Relaxed structures from a DFT study of interstitial Al in AlN (P63mc)

They can include metastable forms, forms that only their symmetry keeps from distorting, and reference structures, such as a clean host or a free molecule. Many lattices were held, and may come from another functional. Learned potentials proposed many of the starting structures, and made any amorphous part.

A supercell with the defect (37 Al and 36 N atoms, charge +1), relaxed in HSE06:
73
Lattice="-7.7678 -2.6908 -4.9789 7.7678 2.6908 -4.9789 4.6607 -8.0725 4.9789" pbc="T T T"
N -1.468 -0.792 -8.032
N 1.494 -0.792 -8.029
Al 0.004 -1.895 -7.381
N -1.553 -4.483 -5.581
N 1.539 -4.477 -5.557
N 4.646 -4.543 -5.624
N -3.072 -1.805 -5.576
N 3.123 -1.828 -5.581
N 4.68 0.874 -5.587
N 0.015 -1.805 -5.539
Al 6.216 1.839 -5.157
Al 1.54 -6.274 -5.013
Al -3.103 -3.597 -4.99
Al -0.009 -3.613 -4.96
Al 3.125 -3.639 -4.987
Al 4.666 -0.91 -4.985
Al 1.594 -0.969 -4.936
Al -1.553 -0.948 -4.939
Al 4.673 -7.752 -3.615
N -4.711 -6.253 -3.077
N -1.561 -6.265 -3.077
N 1.541 -6.256 -3.077
N 7.794 -6.264 -3.079
N -3.127 -3.594 -3.088
N -0.018 -3.605 -3.08
N 3.13 -3.623 -3.082
N 6.171 -3.625 -3.079
N 1.58 -0.964 -3.079
N -1.54 -0.948 -3.084
N 4.676 -0.881 -3.087
N 7.748 -0.906 -3.086
Al -3.128 -7.149 -2.556
Al -0.025 -7.151 -2.485
Al -4.669 -4.479 -2.494
Al -1.568 -4.489 -2.476
Al 1.543 -4.461 -2.499
Al 7.749 -4.461 -2.481
Al -3.084 -1.81 -2.505
Al 0.012 -1.822 -2.513
Al 3.142 -1.822 -2.496
Al 6.2 -1.823 -2.498
Al 9.301 -1.787 -2.469
Al 4.697 0.903 -2.484
N 4.669 -6.383 -2.392
Al 4.65 -4.5 -2.402
Al 2.903 -7.1 -2.186
Al 6.427 -7.101 -2.176
N -1.37 -9.872 -0.858
N 10.691 -4.494 -0.852
Al -3.106 -9.126 -0.597
N -0.025 -7.171 -0.596
N -1.565 -4.513 -0.58
N 1.54 -4.472 -0.606
N 7.734 -4.475 -0.59
N 0.008 -1.819 -0.625
N 3.121 -1.803 -0.598
N 4.642 -4.433 -0.504
N 3.002 -7.196 -0.365
N 6.326 -7.208 -0.356
Al 1.58 -0.85 -0.186
Al 4.662 -6.273 -0.083
Al 0.019 -8.969 -0.045
Al -1.599 -6.326 -0.007
Al 1.448 -6.227 0.045
Al 7.874 -6.23 0.045
Al -0.018 -3.593 -0.014
Al 3.076 -3.574 0.014
Al 6.205 -3.569 0.018
N 4.665 -6.286 1.909
N 1.464 -6.22 1.879
N 7.885 -6.219 1.88
Al 3.019 -7.182 2.281
Al 6.317 -7.187 2.276

A supercell with the defect (37 Al and 36 N atoms, charge +1), relaxed in PBEsol:
73
Lattice="-7.7678 -2.6908 -4.9789 7.7678 2.6908 -4.9789 4.6607 -8.0725 4.9789" pbc="T T T"
N -1.471 -0.788 -8.039
N 1.496 -0.787 -8.036
Al 0.005 -1.885 -7.393
N -1.551 -4.482 -5.583
N 1.54 -4.477 -5.553
N 4.646 -4.534 -5.634
N -3.073 -1.806 -5.574
N 3.123 -1.83 -5.583
N 4.677 0.87 -5.588
N 0.015 -1.803 -5.544
Al 6.211 1.835 -5.15
Al 1.544 -6.276 -5.01
Al -3.101 -3.599 -4.989
Al -0.01 -3.61 -4.962
Al 3.126 -3.638 -4.988
Al 4.664 -0.913 -4.985
Al -1.552 -0.955 -4.937
Al 1.594 -0.976 -4.934
Al 4.674 -7.718 -3.637
N -4.717 -6.252 -3.078
N -1.558 -6.261 -3.078
N 1.541 -6.257 -3.077
N 7.794 -6.265 -3.079
N -3.127 -3.596 -3.088
N -0.02 -3.604 -3.08
N 3.133 -3.624 -3.083
N 6.169 -3.627 -3.08
N -1.537 -0.953 -3.08
N 1.58 -0.971 -3.074
N 4.676 -0.881 -3.087
N 7.746 -0.905 -3.086
Al -3.13 -7.14 -2.567
Al -0.025 -7.149 -2.484
Al -4.673 -4.476 -2.497
Al -1.569 -4.487 -2.475
Al 1.544 -4.461 -2.503
Al 7.747 -4.463 -2.48
Al -3.084 -1.812 -2.505
Al 0.013 -1.823 -2.505
Al 3.145 -1.824 -2.494
Al 6.2 -1.824 -2.5
Al 9.298 -1.784 -2.464
Al 4.701 0.903 -2.483
N 4.67 -6.388 -2.361
Al 4.65 -4.503 -2.4
Al 2.896 -7.111 -2.177
Al 6.434 -7.111 -2.166
N -1.37 -9.876 -0.863
N 10.69 -4.499 -0.857
Al -3.106 -9.113 -0.637
N -0.027 -7.173 -0.595
N -1.564 -4.513 -0.579
N 1.54 -4.472 -0.61
N 7.735 -4.475 -0.59
N 0.009 -1.818 -0.615
N 3.125 -1.806 -0.597
N 4.642 -4.431 -0.498
N 2.999 -7.199 -0.346
N 6.328 -7.211 -0.335
Al 1.585 -0.853 -0.18
Al 4.663 -6.275 -0.089
Al 0.016 -8.971 -0.043
Al -1.601 -6.325 -0.008
Al 1.442 -6.223 0.045
Al 7.879 -6.227 0.047
Al -0.018 -3.595 -0.012
Al 3.073 -3.575 0.014
Al 6.207 -3.567 0.017
N 4.665 -6.286 1.919
N 1.459 -6.215 1.881
N 7.891 -6.215 1.884
Al 3.014 -7.185 2.268
Al 6.322 -7.191 2.261

A supercell with the defect (37 Al and 36 N atoms, charge +1), relaxed in RPBE:
73
Lattice="-7.7678 -2.6908 -4.9789 7.7678 2.6908 -4.9789 4.6607 -8.0725 4.9789" pbc="T T T"
N -1.474 -0.794 -8.035
N 1.501 -0.793 -8.032
Al 0.005 -1.89 -7.389
N -1.553 -4.482 -5.582
N 1.539 -4.476 -5.553
N 4.646 -4.541 -5.623
N -3.072 -1.805 -5.573
N 3.124 -1.83 -5.581
N 4.679 0.871 -5.587
N 0.016 -1.804 -5.541
Al 6.216 1.838 -5.154
Al 1.54 -6.274 -5.009
Al -3.102 -3.597 -4.989
Al -0.011 -3.611 -4.961
Al 3.126 -3.638 -4.987
Al 4.665 -0.912 -4.984
Al -1.55 -0.953 -4.938
Al 1.594 -0.975 -4.936
Al 4.674 -7.737 -3.639
N -4.714 -6.253 -3.076
N -1.56 -6.263 -3.076
N 1.542 -6.256 -3.079
N 7.794 -6.264 -3.081
N -3.127 -3.596 -3.087
N -0.02 -3.606 -3.08
N 3.131 -3.622 -3.083
N 6.169 -3.626 -3.08
N -1.537 -0.951 -3.08
N 1.58 -0.969 -3.075
N 4.676 -0.88 -3.086
N 7.746 -0.906 -3.087
Al -3.13 -7.142 -2.558
Al -0.024 -7.149 -2.484
Al -4.672 -4.477 -2.496
Al -1.569 -4.488 -2.474
Al 1.544 -4.46 -2.502
Al 7.747 -4.462 -2.48
Al -3.085 -1.811 -2.505
Al 0.013 -1.824 -2.509
Al 3.144 -1.823 -2.494
Al 6.2 -1.824 -2.499
Al 9.299 -1.785 -2.465
Al 4.7 0.902 -2.483
N 4.67 -6.38 -2.394
Al 4.65 -4.5 -2.404
Al 2.9 -7.107 -2.182
Al 6.431 -7.107 -2.171
N -1.366 -9.872 -0.86
N 10.686 -4.494 -0.854
Al -3.106 -9.12 -0.625
N -0.026 -7.172 -0.595
N -1.565 -4.515 -0.578
N 1.541 -4.472 -0.61
N 7.732 -4.473 -0.589
N 0.008 -1.825 -0.62
N 3.123 -1.804 -0.595
N 4.641 -4.432 -0.501
N 3.005 -7.196 -0.352
N 6.324 -7.209 -0.341
Al 1.58 -0.851 -0.184
Al 4.663 -6.271 -0.079
Al 0.019 -8.969 -0.041
Al -1.6 -6.327 -0.007
Al 1.445 -6.223 0.043
Al 7.879 -6.227 0.044
Al -0.018 -3.597 -0.013
Al 3.074 -3.575 0.015
Al 6.205 -3.567 0.018
N 4.665 -6.286 1.919
N 1.46 -6.216 1.88
N 7.89 -6.215 1.882
Al 3.014 -7.183 2.271
Al 6.322 -7.189 2.264

A supercell with the defect (37 Al and 36 N atoms, charge +1), relaxed in r2SCAN:
73
Lattice="-7.7678 -2.6908 -4.9789 7.7678 2.6908 -4.9789 4.6607 -8.0725 4.9789" pbc="T T T"
N -1.468 -0.799 -8.019
N 1.494 -0.798 -8.016
Al 0.005 -1.903 -7.371
N -1.556 -4.484 -5.58
N 1.539 -4.475 -5.56
N 4.645 -4.549 -5.617
N -3.071 -1.802 -5.574
N 3.124 -1.826 -5.578
N 4.686 0.879 -5.584
N 0.015 -1.807 -5.53
Al 6.232 1.844 -5.16
Al 1.536 -6.271 -5.011
Al -3.106 -3.595 -4.987
Al -0.011 -3.616 -4.959
Al 3.123 -3.637 -4.984
Al 4.668 -0.908 -4.982
Al 1.595 -0.964 -4.938
Al -1.552 -0.944 -4.94
Al 4.673 -7.786 -3.617
N -4.708 -6.254 -3.076
N -1.563 -6.268 -3.076
N 1.54 -6.256 -3.077
N 7.796 -6.264 -3.078
N -3.127 -3.594 -3.086
N -0.019 -3.611 -3.083
N 3.127 -3.619 -3.08
N 6.171 -3.624 -3.078
N 1.58 -0.959 -3.081
N -1.541 -0.944 -3.085
N 4.675 -0.881 -3.085
N 7.747 -0.909 -3.086
Al -0.024 -7.152 -2.485
Al -3.129 -7.148 -2.547
Al -4.669 -4.478 -2.491
Al -1.569 -4.491 -2.475
Al 1.543 -4.461 -2.497
Al 7.749 -4.461 -2.481
Al -3.083 -1.809 -2.502
Al 0.012 -1.826 -2.523
Al 3.14 -1.818 -2.493
Al 6.199 -1.823 -2.497
Al 9.302 -1.788 -2.47
Al 4.698 0.904 -2.483
N 4.669 -6.377 -2.448
Al 4.649 -4.498 -2.408
Al 2.911 -7.094 -2.195
Al 6.421 -7.095 -2.186
N -1.367 -9.863 -0.854
N 10.69 -4.484 -0.847
Al -3.106 -9.133 -0.592
N -0.022 -7.17 -0.596
N -1.566 -4.516 -0.58
N 1.542 -4.474 -0.605
N 7.733 -4.473 -0.589
N 0.009 -1.836 -0.642
N 3.114 -1.798 -0.596
N 4.64 -4.437 -0.51
N 3.013 -7.19 -0.374
N 6.319 -7.201 -0.365
Al 1.564 -0.846 -0.189
Al 4.663 -6.269 -0.062
Al 0.023 -8.966 -0.041
Al -1.597 -6.328 -0.005
Al 1.453 -6.228 0.041
Al 7.874 -6.23 0.042
Al -0.018 -3.599 -0.015
Al 3.076 -3.572 0.014
Al 6.202 -3.57 0.018
N 4.664 -6.285 1.914
N 1.465 -6.222 1.877
N 7.884 -6.22 1.878
Al 3.018 -7.18 2.288
Al 6.318 -7.184 2.282
